Relaxed surfaces of PaVO5 (Pbcm)

Miller indices refer to the conventional cell with roughly a = 4.2 Å, b = 12.4 Å, c = 7.3 Å. A slab's termination, or an adsorbate's site, needn't be the most stable one. Unless it was free, the lattice is the bulk crystal's, which may come from another functional.

A (011) slab (80 O, 16 Pa and 16 V atoms), relaxed in r2SCAN:
112
Lattice="8.3737 0 0 0 14.3465 0 0 0 27.6258" pbc="T T F"
O 8.133 1.195 7.762
O 3.973 1.283 7.805
O 4.014 4.146 8.035
O 8.189 4.068 7.967
O 5.06 9.435 8.067
O 8.233 11.178 8.422
O 3.987 11.735 8.507
O 2.208 9.707 8.667
O 1.951 13.676 8.783
V 7.823 2.542 8.862
V 3.608 2.637 8.918
O 6.26 13.621 8.854
Pa 8.297 13.689 8.886
Pa 4.112 13.84 8.946
O 2.018 2.633 8.986
O 6.237 2.572 9.014
V 3.97 10.079 9.021
O 1.973 5.954 9.129
O 6.218 5.969 9.147
Pa 8.288 5.766 9.223
V 0.579 9.9 9.22
Pa 4.102 5.826 9.34
O 8.278 8.295 9.431
O 3.974 7.949 9.867
O 8.241 1.164 10.232
O 3.998 1.227 10.294
O 3.939 3.89 10.49
O 8.185 3.913 10.453
O 4.29 10.36 10.82
O 0.489 10.363 10.88
O 0.104 13 11.038
O 4.216 13.052 11.055
O 8.237 6.21 11.435
O 4.095 6.118 11.618
Pa 4.13 8.33 11.977
O 6.278 8.38 11.964
O 1.992 8.276 12.087
Pa 8.319 8.362 12.06
O 6.273 11.649 12.146
V 3.627 4.397 12.204
O 6.241 4.461 12.181
V 7.822 4.461 12.153
V 4.694 11.684 12.242
Pa 8.275 0.623 12.338
O 2.044 4.457 12.291
V 0.561 11.755 12.346
O 1.999 0.615 12.39
Pa 4.088 0.578 12.42
O 6.187 0.61 12.352
O 2.145 11.756 12.417
O 4.084 2.764 12.921
O 8.253 2.816 12.868
O 4.305 10.221 13.35
O 0.052 10.288 13.362
O 4.391 12.9 13.599
O 0.095 12.985 13.569
O 4.099 5.031 14.001
O 8.177 5.116 13.971
O 4.142 7.728 14.208
O 8.263 7.794 14.22
O 0.11 0.906 14.649
O 4.315 0.853 14.702
Pa 4.293 3.047 15.233
Pa 0.106 3.091 15.15
O 2.195 3.054 15.181
O 6.381 3.059 15.219
O 2.05 6.259 15.154
V 3.633 6.261 15.224
V 7.874 6.332 15.328
O 2.15 13.558 15.279
O 6.295 6.367 15.425
V 0.567 13.619 15.366
V 4.746 13.555 15.418
O 6.327 13.555 15.389
O 2.202 9.739 15.484
Pa 4.249 9.654 15.51
O 6.29 9.636 15.607
Pa 0.064 9.685 15.593
O 0.1 11.898 15.952
O 4.331 11.805 16.135
O 4.091 5.016 16.533
O 8.352 4.964 16.516
O 3.705 7.653 16.69
O 8.278 7.656 16.751
O 0.255 14.125 17.08
O 4.383 14.102 17.117
O 0.197 2.442 17.277
O 4.327 2.505 17.338
O 0.22 10.067 17.703
O 4.29 9.721 18.139
Pa 0.092 12.189 18.23
Pa 4.28 12.249 18.348
V 3.615 8.116 18.351
O 6.35 12.046 18.423
O 2.221 12.062 18.441
V 0.224 7.937 18.55
O 2.176 1.036 18.585
O 6.331 1.097 18.557
Pa 0.083 4.176 18.624
V 0.587 1.032 18.652
V 4.745 1.127 18.708
Pa 4.271 4.326 18.685
O 6.308 4.395 18.717
O 2.243 4.34 18.788
O 1.986 8.309 18.903
O 0.207 6.281 19.064
O 4.335 6.838 19.148
O 7.508 8.581 19.503
O 0.181 13.87 19.535
O 4.379 13.948 19.603
O 0.221 2.387 19.766
O 4.435 2.474 19.808

A (100) slab (60 O, 12 Pa and 12 V atoms), relaxed in r2SCAN:
84
Lattice="7.2748 0 0 0 12.3652 0 0 0 28.1984" pbc="T T F"
O 0 9.274 7.739
O 3.637 9.274 7.739
O 1.819 0.492 7.877
O 5.456 5.69 7.877
V 0 9.274 9.301
V 3.637 9.274 9.301
Pa 1.819 0.375 9.698
Pa 5.456 5.808 9.698
O 3.792 7.449 9.737
O 7.12 7.449 9.737
O 1.819 8.926 9.73
O 5.456 9.622 9.73
O 0.155 11.099 9.737
O 3.482 11.099 9.737
O 4.032 1.326 9.967
O 6.88 1.326 9.967
O 0.395 4.856 9.967
O 3.243 4.856 9.967
O 1.819 2.679 10.062
O 5.456 3.503 10.062
Pa 1.819 6.56 10.1
Pa 5.456 11.988 10.1
V 0 3.091 10.468
V 3.637 3.091 10.468
O 1.819 0.304 11.878
O 5.456 5.878 11.878
O 0 3.091 12.048
O 3.637 3.091 12.048
O 0 9.274 12.008
O 3.637 9.274 12.008
O 1.819 6.536 12.121
O 5.456 12.012 12.121
V 0 9.274 13.59
V 3.637 9.274 13.59
Pa 1.819 0.377 13.922
Pa 5.456 5.806 13.922
O 3.933 7.475 14.016
O 6.979 7.475 14.016
O 1.819 8.863 13.978
O 5.456 9.685 13.978
O 0.296 11.073 14.016
O 3.342 11.073 14.016
O 3.933 1.292 14.182
O 6.979 1.292 14.182
O 1.819 2.68 14.221
O 5.456 3.503 14.221
O 0.296 4.891 14.182
O 3.342 4.891 14.182
Pa 1.819 6.559 14.276
Pa 5.456 11.989 14.276
V 0 3.091 14.608
V 3.637 3.091 14.608
O 1.819 0.353 16.078
O 5.456 5.829 16.078
O 0 3.091 16.19
O 3.637 3.091 16.19
O 0 9.274 16.15
O 3.637 9.274 16.15
O 1.819 6.487 16.321
O 5.456 12.061 16.321
V 0 9.274 17.73
V 3.637 9.274 17.73
Pa 1.819 0.377 18.099
Pa 5.456 5.805 18.099
O 1.819 8.862 18.136
O 5.456 9.686 18.136
O 4.032 7.509 18.231
O 6.88 7.509 18.231
O 0.395 11.039 18.231
O 3.243 11.039 18.231
O 3.792 1.266 18.462
O 7.12 1.266 18.462
O 1.819 2.743 18.469
O 5.456 3.439 18.469
O 0.155 4.916 18.462
O 3.482 4.916 18.462
Pa 1.819 6.557 18.5
Pa 5.456 11.991 18.5
V 0 3.091 18.898
V 3.637 3.091 18.898
O 1.819 6.675 20.321
O 5.456 11.873 20.321
O 0 3.091 20.459
O 3.637 3.091 20.459

A (001) slab (40 O, 8 Pa and 8 V atoms), relaxed in r2SCAN:
56
Lattice="4.1869 0 0 0 12.3652 0 0 0 30.0495" pbc="T T F"
O 1.903 9.129 7.642
O 4.048 10.878 7.636
V 0.352 9.179 8.009
O 4.045 7.462 8.071
O 1.974 12.073 9.437
O 3.963 3.66 9.479
O 2.004 5.862 9.483
Pa 4.06 11.886 9.535
Pa 4.102 5.888 9.562
O 0.21 9.636 9.713
O 4.071 1.257 10.95
V 3.652 3.111 11.108
O 0.092 7.5 11.144
O 2.064 3.07 11.213
O 4.015 4.921 11.622
V 0.541 9.255 11.601
O 2.126 9.287 11.576
O 0.07 11.087 11.667
O 4.041 2.665 13.129
O 2.147 0.327 13.163
Pa 0.061 0.384 13.171
O 2.004 6.508 13.216
Pa 4.091 6.513 13.217
O 0.122 8.878 13.284
O 4.113 4.895 14.706
O 0.107 11.07 14.776
O 2.09 3.1 14.902
V 3.673 3.068 14.852
O 2.096 9.266 15.147
V 0.514 9.297 15.197
O 4.08 1.295 15.273
O 0.074 7.471 15.343
O 4.065 3.487 16.765
Pa 0.096 5.853 16.832
O 2.183 5.857 16.834
O 0.146 9.701 16.921
O 2.039 12.038 16.886
Pa 4.126 11.981 16.878
O 4.117 1.279 18.382
V 3.646 3.11 18.448
O 0.171 7.444 18.428
O 2.061 3.078 18.474
O 2.122 9.295 18.836
O 4.095 4.865 18.905
V 0.535 9.255 18.941
O 0.116 11.108 19.099
O 3.977 2.729 20.336
Pa 0.127 0.479 20.515
Pa 0.084 6.478 20.488
O 2.213 0.292 20.612
O 2.183 6.503 20.567
O 0.224 8.706 20.57
V 3.834 3.186 22.041
O 0.142 4.904 21.979
O 0.139 1.487 22.413
O 2.284 3.236 22.408

A (110) slab (60 O, 12 Pa and 12 V atoms), relaxed in r2SCAN:
84
Lattice="7.2748 0 0 0 13.0548 0 0 0 29.3766" pbc="T T F"
O 3.665 11.083 7.252
O 7.247 11.083 7.252
V 3.708 10.701 8.764
V 7.204 10.701 8.764
O 0.131 8.922 8.891
O 3.506 8.922 8.891
O 1.819 1.468 9.067
O 5.456 10.744 9.365
O 1.819 10.668 9.465
O 3.646 12.322 9.792
O 7.266 12.322 9.792
Pa 1.819 8.602 10.077
Pa 1.819 0.484 10.596
O 5.456 6.087 10.579
Pa 5.456 12.777 10.814
O 1.819 6.773 11.024
O 4.012 1.279 11.325
O 6.901 1.279 11.325
O 0.254 9.431 11.709
O 3.384 9.431 11.709
O 1.819 2.465 11.844
O 5.456 3.224 12.157
Pa 5.456 5.546 12.329
V 0.02 2.742 12.382
V 3.618 2.742 12.382
O 0.337 4.543 12.383
O 3.3 4.543 12.383
O 1.819 12.609 12.623
O 5.456 11.981 12.737
Pa 1.819 6.096 13.043
O 3.898 7.15 13.033
O 7.014 7.15 13.033
V 0.021 8.91 13.26
V 3.616 8.91 13.26
O 1.819 8.413 13.57
O 5.456 9.243 13.562
O 0.077 2.228 13.888
O 3.56 2.228 13.888
O 0.285 10.491 14.232
O 3.353 10.491 14.232
O 5.456 4.989 14.45
Pa 1.819 12.114 14.626
Pa 5.456 11.31 14.75
O 1.819 5.38 14.926
O 3.922 12.933 15.145
O 6.99 12.933 15.145
O 3.715 8.141 15.489
O 7.198 8.141 15.489
O 1.819 1.127 15.815
O 5.456 1.956 15.806
V 3.658 1.459 16.117
V 7.254 1.459 16.117
O 0.26 3.219 16.343
O 3.377 3.219 16.343
Pa 5.456 4.273 16.333
O 1.819 11.443 16.64
O 5.456 10.815 16.754
Pa 1.819 4.823 17.048
O 3.974 5.826 16.993
O 6.938 5.826 16.993
V 3.657 7.627 16.994
V 7.255 7.627 16.994
O 1.819 7.146 17.219
O 5.456 7.904 17.533
O 3.891 0.938 17.667
O 7.021 0.938 17.667
O 0.374 9.091 18.052
O 3.263 9.091 18.052
O 5.456 3.596 18.352
Pa 1.819 10.647 18.563
O 1.819 4.282 18.797
Pa 5.456 9.885 18.78
Pa 5.456 1.767 19.299
O 0.008 11.102 19.585
O 3.629 11.102 19.585
O 5.456 12.756 19.911
O 1.819 12.68 20.012
O 5.456 8.902 20.31
O 3.769 1.447 20.485
O 7.143 1.447 20.485
V 0.07 12.723 20.612
V 3.567 12.723 20.612
O 0.028 12.342 22.124
O 3.61 12.342 22.124

A (031) slab (120 O, 24 Pa and 24 V atoms), relaxed in r2SCAN:
168
Lattice="8.3737 0 0 0 25.0838 0 0 0 26.9696" pbc="T T F"
O 0.529 23.589 7.884
O 3.53 23.574 7.901
O 2.105 17.194 8.296
O 6.274 17.179 8.302
O 6.224 23.562 8.496
O 4.503 9.778 8.568
O 8.083 9.788 8.591
O 2.131 11.257 8.651
Pa 0.004 17.27 8.729
O 8.35 6.567 8.847
Pa 4.189 17.241 8.759
O 4.287 6.544 8.857
O 4.16 19.302 8.886
O 8.325 19.321 8.871
V 4.549 23.602 9.099
V 7.896 23.592 9.093
O 4.121 2.367 9.211
O 8.259 2.366 9.223
O 2.145 4.542 9.31
V 0.502 11.045 9.311
V 3.769 11.057 9.303
O 6.341 4.513 9.36
O 4.212 15.215 9.419
O 0.043 15.261 9.356
Pa 0.063 4.538 9.511
Pa 4.252 4.53 9.522
O 4.603 12.544 9.482
O 8.087 12.552 9.496
O 4.264 24.914 10.245
O 8.188 24.907 10.237
O 2.079 7.959 10.272
O 4.272 22.304 10.272
O 8.23 22.303 10.266
Pa 4.165 7.984 10.373
Pa 8.337 7.991 10.367
O 6.246 8.149 10.51
O 1.875 13.789 10.557
V 0.309 14.02 10.611
V 4.746 14.051 10.653
O 6.323 14.189 10.722
O 2.153 1.543 10.772
V 3.734 1.665 10.762
V 7.888 1.692 10.786
O 0.066 17.73 10.824
O 4.236 17.726 10.844
O 6.301 1.688 10.883
O 0.613 10.323 10.866
O 3.666 10.347 10.86
O 2.059 20.124 10.898
Pa 4.153 20.074 10.911
O 6.248 20.067 10.92
Pa 8.337 20.08 10.91
O 4.114 5.91 11.337
O 8.295 5.923 11.325
O 4.024 3.38 11.485
O 8.299 3.394 11.486
O 0.145 15.401 11.984
O 4.314 15.407 12.01
O 4.308 12.897 12.13
O 8.299 12.881 12.188
O 2.119 23.645 12.19
Pa 0.03 23.683 12.311
Pa 4.209 23.676 12.328
O 6.303 23.661 12.285
O 4.123 0.875 12.55
O 8.369 0.886 12.526
V 0.508 17.164 12.59
O 2.091 17.19 12.58
V 4.688 17.161 12.612
O 6.27 17.169 12.587
O 6.3 4.733 12.731
O 4.095 8.504 12.701
O 8.302 8.502 12.679
O 2.092 4.787 12.753
V 3.674 4.771 12.764
V 7.882 4.767 12.756
O 6.35 10.734 12.828
O 0.097 21.485 12.805
O 4.253 21.48 12.806
Pa 0.092 10.81 13.05
Pa 4.266 10.801 13.047
O 0.111 18.977 12.976
O 4.307 18.976 12.987
O 2.167 10.913 13.189
O 2.02 14.17 13.781
Pa 4.095 14.273 13.92
Pa 8.295 14.283 13.922
O 4.076 6.107 13.994
O 8.254 6.107 13.983
O 6.211 14.35 14.141
O 4.09 3.599 14.165
O 8.308 3.604 14.163
V 0.513 20.313 14.206
O 2.094 20.297 14.217
V 4.678 20.316 14.214
O 6.26 20.351 14.238
O 0.091 16.579 14.269
O 4.259 16.581 14.291
O 2.096 7.894 14.39
V 3.679 7.92 14.379
O 6.29 7.915 14.382
V 7.873 7.923 14.358
O 0.064 24.209 14.42
O 4.191 24.197 14.444
Pa 8.351 1.408 14.641
Pa 4.157 1.401 14.658
O 6.258 1.422 14.685
O 2.068 1.438 14.779
O 4.262 12.203 14.781
O 8.252 12.186 14.84
O 4.041 9.683 14.986
O 8.247 9.677 14.96
O 0.163 21.704 15.485
O 4.262 21.69 15.484
O 0.072 19.173 15.633
O 4.266 19.161 15.645
Pa 0.034 5.01 16.058
O 2.128 4.96 16.072
Pa 4.224 5.004 16.059
O 6.313 5.017 16.05
O 4.121 7.353 16.146
O 8.325 7.358 16.125
O 0.521 14.737 16.11
O 3.574 14.761 16.104
O 6.259 23.396 16.086
O 6.238 10.894 16.248
V 0.452 23.419 16.207
V 4.673 23.392 16.183
O 2.034 23.541 16.198
V 7.815 11.032 16.317
V 3.878 11.064 16.359
O 2.312 11.295 16.412
O 6.314 16.934 16.459
Pa 0.022 17.1 16.597
Pa 4.223 17.093 16.603
O 4.373 0.177 16.732
O 8.296 0.17 16.724
O 4.33 2.781 16.704
O 8.289 2.779 16.698
O 2.107 17.125 16.697
Pa 8.309 20.554 17.448
O 4.474 12.532 17.473
O 7.958 12.54 17.488
Pa 4.124 20.546 17.459
O 4.143 9.823 17.614
O 8.348 9.869 17.55
O 6.22 20.571 17.61
V 0.418 14.027 17.667
V 3.685 14.038 17.658
O 2.042 20.541 17.66
O 4.302 22.718 17.747
O 0.066 22.717 17.759
V 4.665 1.492 17.877
V 8.011 1.481 17.871
O 0.027 5.782 18.084
O 4.235 5.763 18.099
O 4.211 18.517 18.123
O 8.274 18.54 18.113
Pa 4.183 7.814 18.241
Pa 8.371 7.843 18.211
O 2.056 13.827 18.319
O 4.477 15.296 18.379
O 8.058 15.306 18.402
O 6.336 1.522 18.474
O 2.082 7.89 18.674
O 6.287 7.905 18.667
O 0.657 1.509 19.069
O 3.658 1.494 19.085
